Relaxed structures: Hf6IrSb2

One point defect at a time was put into Hf6IrSb2: Hf vacancy (13-fold site); Hf vacancy (14-fold site); Ir-on-Hf antisite (14-fold site). The perfect cell has 27 atoms. Its lattice was held, and the atoms relaxed.

Hf6IrSb2 (P31m), relaxed in r2SCAN:
{"group": "P31m", "cell": {"a": 7.784, "c": 3.614}, "sites": [["Hf", "3c", 0, 0.2495, 0.5002], ["Hf", "3c", 0, 0.5994, 0.9997], ["Ir", "1a", 0, 0, 0.0005], ["Sb", "2b", "1/3", "2/3", 0.4998]]}

Hf6IrSb2 (P31m), relaxed in PBEsol:
{"group": "P31m", "cell": {"a": 7.735, "c": 3.577}, "sites": [["Hf", "3c", 0, 0.2512, 0.5002], ["Hf", "3c", 0, 0.6003, 0.9997], ["Ir", "1a", 0, 0, 0.0005], ["Sb", "2b", "1/3", "2/3", 0.4999]]}

Hf6IrSb2 (P31m), relaxed in r2SCAN+D3(BJ):
{"group": "P31m", "cell": {"a": 7.753, "c": 3.594}, "sites": [["Hf", "3c", 0, 0.4008, 0.0002], ["Hf", "3c", 0, 0.7496, 0.4998], ["Ir", "1a", 0, 0, 0.9995], ["Sb", "2b", "1/3", "2/3", 0.5002]]}

A neutral Hf vacancy (13-fold site) in Hf6IrSb2 (P31m), 27-atom cell, relaxed in r2SCAN:
26
Lattice="7.7839 0 3.6143 -3.892 6.7411 3.6143 -3.892 -6.7411 3.6143" pbc="T T T"
Hf -1.975 0 1.842
Ir 0.084 0 3.543
Hf -1.56 -2.654 3.615
Ir 7.724 0 3.628
Hf -1.56 2.654 3.615
Hf 3.144 0 3.731
Hf -2.908 -5.03 5.344
Hf -2.908 5.03 5.344
Sb 0.001 -4.508 5.384
Sb 3.89 -2.296 5.42
Hf 0.964 -1.666 5.434
Hf -1.913 0 5.355
Hf 0.964 1.666 5.434
Sb 3.89 2.296 5.42
Sb 0.001 4.508 5.384
Sb -3.911 -2.202 5.477
Sb -3.911 2.202 5.477
Hf 3.146 0 7.129
Hf -1.525 -2.693 7.196
Hf -1.525 2.693 7.196
Hf 2.344 -4.022 7.259
Ir -0.082 0 7.27
Hf 2.344 4.022 7.259
Hf 0.972 -1.654 9.087
Hf -1.989 0 9.063
Hf 0.972 1.654 9.087

A neutral Hf vacancy (13-fold site) in Hf6IrSb2 (P31m), 27-atom cell, relaxed in PBEsol:
26
Lattice="7.735 0 3.5772 -3.8675 6.6987 3.5772 -3.8675 -6.6987 3.5772" pbc="T T T"
Ir 0.064 0 3.518
Hf -1.553 -2.633 3.588
Ir 7.663 0 3.594
Hf -1.553 2.633 3.588
Hf 3.118 0 3.674
Hf -2.886 -4.992 5.296
Sb 0 -4.489 5.317
Hf -1.918 0 5.322
Sb 0 4.489 5.317
Hf -2.886 4.992 5.296
Sb 3.869 -2.277 5.364
Sb -3.892 -2.188 5.428
Hf 0.969 -1.673 5.371
Hf 5.758 0 5.404
Hf 0.969 1.673 5.371
Sb -3.892 2.188 5.428
Sb 3.869 2.277 5.364
Hf -1.506 -2.677 7.12
Hf 3.115 0 7.068
Hf -1.506 2.677 7.12
Hf 2.33 -4.005 7.177
Ir -0.049 0 7.187
Hf 2.33 4.005 7.177
Hf -1.98 0 8.944
Hf 0.972 -1.654 8.998
Hf 0.972 1.654 8.998

A neutral Hf vacancy (13-fold site) in Hf6IrSb2 (P31m), 27-atom cell, relaxed in r2SCAN+D3(BJ):
26
Lattice="7.7526 0 3.5941 -3.8763 6.714 3.5941 -3.8763 -6.714 3.5941" pbc="T T T"
Hf -1.972 0 1.833
Ir 0.081 0 3.528
Hf -1.555 -2.643 3.599
Ir 7.689 0 3.605
Hf -1.555 2.643 3.599
Hf 3.132 0 3.704
Hf -2.894 -5.007 5.314
Sb 0 -4.495 5.349
Hf -1.915 0 5.332
Sb 0 4.495 5.349
Hf -2.894 5.007 5.314
Sb 3.876 -2.285 5.39
Hf 0.965 -1.668 5.404
Hf 0.965 1.668 5.404
Sb 3.876 2.285 5.39
Sb -3.898 -2.191 5.451
Sb -3.898 2.191 5.451
Hf 3.134 0 7.093
Hf 2.333 -4.006 7.217
Hf -1.52 -2.687 7.154
Ir -0.073 0 7.228
Hf -1.52 2.687 7.154
Hf 2.333 4.006 7.217
Hf 0.973 -1.653 9.036
Hf -1.987 0 9.004
Hf 0.973 1.653 9.036

A neutral Hf vacancy (14-fold site) in Hf6IrSb2 (P31m), 27-atom cell, relaxed in r2SCAN:
26
Lattice="7.7839 0 3.6143 -3.892 6.7411 3.6143 -3.892 -6.7411 3.6143" pbc="T T T"
Hf -1.935 0 1.959
Ir 7.595 0 3.544
Hf -1.539 -2.717 3.611
Ir 0.128 0 3.612
Hf 3.127 0 3.65
Hf -1.539 2.717 3.611
Hf -2.913 -5.109 5.326
Hf -1.929 0 5.265
Hf -2.913 5.109 5.326
Sb 0.032 -4.523 5.44
Sb -3.877 -2.276 5.41
Sb 3.881 -2.271 5.414
Sb -3.877 2.276 5.41
Sb 3.881 2.271 5.414
Sb 0.032 4.523 5.44
Hf 0.956 -1.647 5.508
Hf 0.956 1.647 5.508
Hf 2.357 -4.134 7.25
Hf -1.553 -2.605 7.215
Hf -4.592 0 7.193
Hf 3.112 0 7.234
Hf -1.553 2.605 7.215
Hf 2.357 4.134 7.25
Ir -0.191 0 7.301
Hf 0.978 -1.651 9.042
Hf 0.978 1.651 9.042

A neutral Hf vacancy (14-fold site) in Hf6IrSb2 (P31m), 27-atom cell, relaxed in PBEsol:
26
Lattice="7.735 0 3.5772 -3.8675 6.6987 3.5772 -3.8675 -6.6987 3.5772" pbc="T T T"
Hf -1.934 0 1.931
Ir 7.547 0 3.497
Hf -1.523 -2.693 3.579
Ir 0.116 0 3.579
Hf 3.094 0 3.61
Hf -1.523 2.693 3.579
Hf -1.93 0 5.224
Hf -2.89 -5.069 5.272
Hf -2.89 5.069 5.272
Sb 0.035 -4.505 5.382
Sb -3.852 -2.263 5.355
Sb 3.858 -2.254 5.359
Sb -3.852 2.263 5.355
Sb 3.858 2.254 5.359
Sb 0.035 4.505 5.382
Hf 0.954 -1.652 5.453
Hf 0.954 1.652 5.453
Hf -1.537 -2.598 7.139
Hf -4.581 0 7.117
Hf -1.537 2.598 7.139
Hf 2.345 -4.111 7.172
Ir -0.185 0 7.231
Hf 3.082 0 7.162
Hf 2.345 4.111 7.172
Hf 0.978 -1.653 8.947
Hf 0.978 1.653 8.947

A neutral Hf vacancy (14-fold site) in Hf6IrSb2 (P31m), 27-atom cell, relaxed in r2SCAN+D3(BJ):
26
Lattice="7.7526 0 3.5941 -3.8763 6.714 3.5941 -3.8763 -6.714 3.5941" pbc="T T T"
Hf -1.932 0 1.946
Ir 7.555 0 3.516
Hf -1.533 -2.708 3.591
Ir 0.124 0 3.594
Hf 3.122 0 3.627
Hf -1.533 2.708 3.591
Hf -1.928 0 5.241
Hf -2.899 -5.086 5.298
Hf -2.899 5.086 5.298
Sb 0.033 -4.508 5.409
Sb -3.861 -2.268 5.379
Sb 3.866 -2.262 5.384
Sb -3.861 2.268 5.379
Sb 3.866 2.262 5.384
Sb 0.033 4.508 5.409
Hf 0.956 -1.647 5.475
Hf 0.956 1.647 5.475
Hf 2.347 -4.115 7.208
Hf -1.548 -2.598 7.176
Hf -4.571 0 7.154
Hf 3.099 0 7.192
Hf -1.548 2.598 7.176
Hf 2.347 4.115 7.208
Ir -0.197 0 7.264
Hf 0.978 -1.649 8.991
Hf 0.978 1.649 8.991

A neutral Ir-on-Hf antisite (14-fold site) in Hf6IrSb2 (P31m), 27-atom cell, relaxed in r2SCAN:
27
Lattice="7.7839 0 3.6143 -3.892 6.7411 3.6143 -3.892 -6.7411 3.6143" pbc="T T T"
Hf 0.975 -1.632 1.81
Hf 0.975 1.632 1.81
Hf -1.92 0 1.98
Hf -1.571 -2.726 3.641
Hf 3.245 0 3.587
Ir 7.668 0 3.607
Hf -1.571 2.726 3.641
Ir 0.061 0 3.692
Hf -1.98 0 5.339
Sb -3.914 -2.282 5.424
Sb 3.922 -2.274 5.42
Hf 1.029 -1.725 5.414
Hf 1.029 1.725 5.414
Sb -3.914 2.282 5.424
Sb 3.922 2.274 5.42
Sb -0.026 -4.469 5.489
Sb -0.026 4.469 5.489
Ir 0.092 0 7.128
Hf 2.361 -4.158 7.217
Hf 2.361 4.158 7.217
Hf -1.577 -2.497 7.296
Hf -4.612 0 7.281
Hf 3.121 0 7.255
Hf -1.577 2.497 7.296
Ir -2.197 0 8.614
Hf 0.953 -1.62 9.044
Hf 0.953 1.62 9.044

A neutral Ir-on-Hf antisite (14-fold site) in Hf6IrSb2 (P31m), 27-atom cell, relaxed in PBEsol:
27
Lattice="7.735 0 3.5772 -3.8675 6.6987 3.5772 -3.8675 -6.6987 3.5772" pbc="T T T"
Ir 0.004 0 0.079
Hf 0.995 -1.663 1.854
Hf -1.946 0 1.943
Hf 0.995 1.663 1.854
Hf -1.571 -2.704 3.615
Hf 3.199 0 3.589
Hf -1.571 2.704 3.615
Ir 0.019 0 3.656
Hf 1.016 -1.749 5.331
Hf -2.02 0 5.277
Hf 1.016 1.749 5.331
Sb 0.022 -4.518 5.384
Sb -3.929 -2.259 5.362
Sb 3.892 -2.287 5.355
Sb -3.929 2.259 5.362
Sb 3.892 2.287 5.355
Sb 0.022 4.518 5.384
Ir 0.042 0 6.983
Hf 2.347 -4.182 7.12
Hf 3.061 0 7.137
Hf 2.347 4.182 7.12
Hf -1.558 -2.53 7.165
Hf -4.659 0 7.173
Hf -1.558 2.53 7.165
Ir -1.948 0 8.836
Hf 0.91 -1.588 8.918
Hf 0.91 1.588 8.918

A neutral Ir-on-Hf antisite (14-fold site) in Hf6IrSb2 (P31m), 27-atom cell, relaxed in r2SCAN+D3(BJ):
27
Lattice="7.7526 0 3.5941 -3.8763 6.714 3.5941 -3.8763 -6.714 3.5941" pbc="T T T"
Hf 0.977 -1.635 1.802
Hf 0.977 1.635 1.802
Hf -1.922 0 1.956
Hf -1.566 -2.716 3.619
Hf 3.227 0 3.574
Ir 7.649 0 3.591
Hf -1.566 2.716 3.619
Ir 0.052 0 3.664
Hf -1.979 0 5.31
Sb -3.899 -2.269 5.394
Sb 3.904 -2.268 5.387
Hf 1.025 -1.721 5.38
Hf 1.025 1.721 5.38
Sb -3.899 2.269 5.394
Sb 3.904 2.268 5.387
Sb -0.02 -4.457 5.453
Sb -0.02 4.457 5.453
Ir 0.078 0 7.085
Hf 2.35 -4.136 7.173
Hf -1.57 -2.501 7.247
Hf -4.596 0 7.24
Hf 3.107 0 7.206
Hf -1.57 2.501 7.247
Hf 2.35 4.136 7.173
Ir -2.165 0 8.634
Hf 0.95 -1.617 8.991
Hf 0.95 1.617 8.991
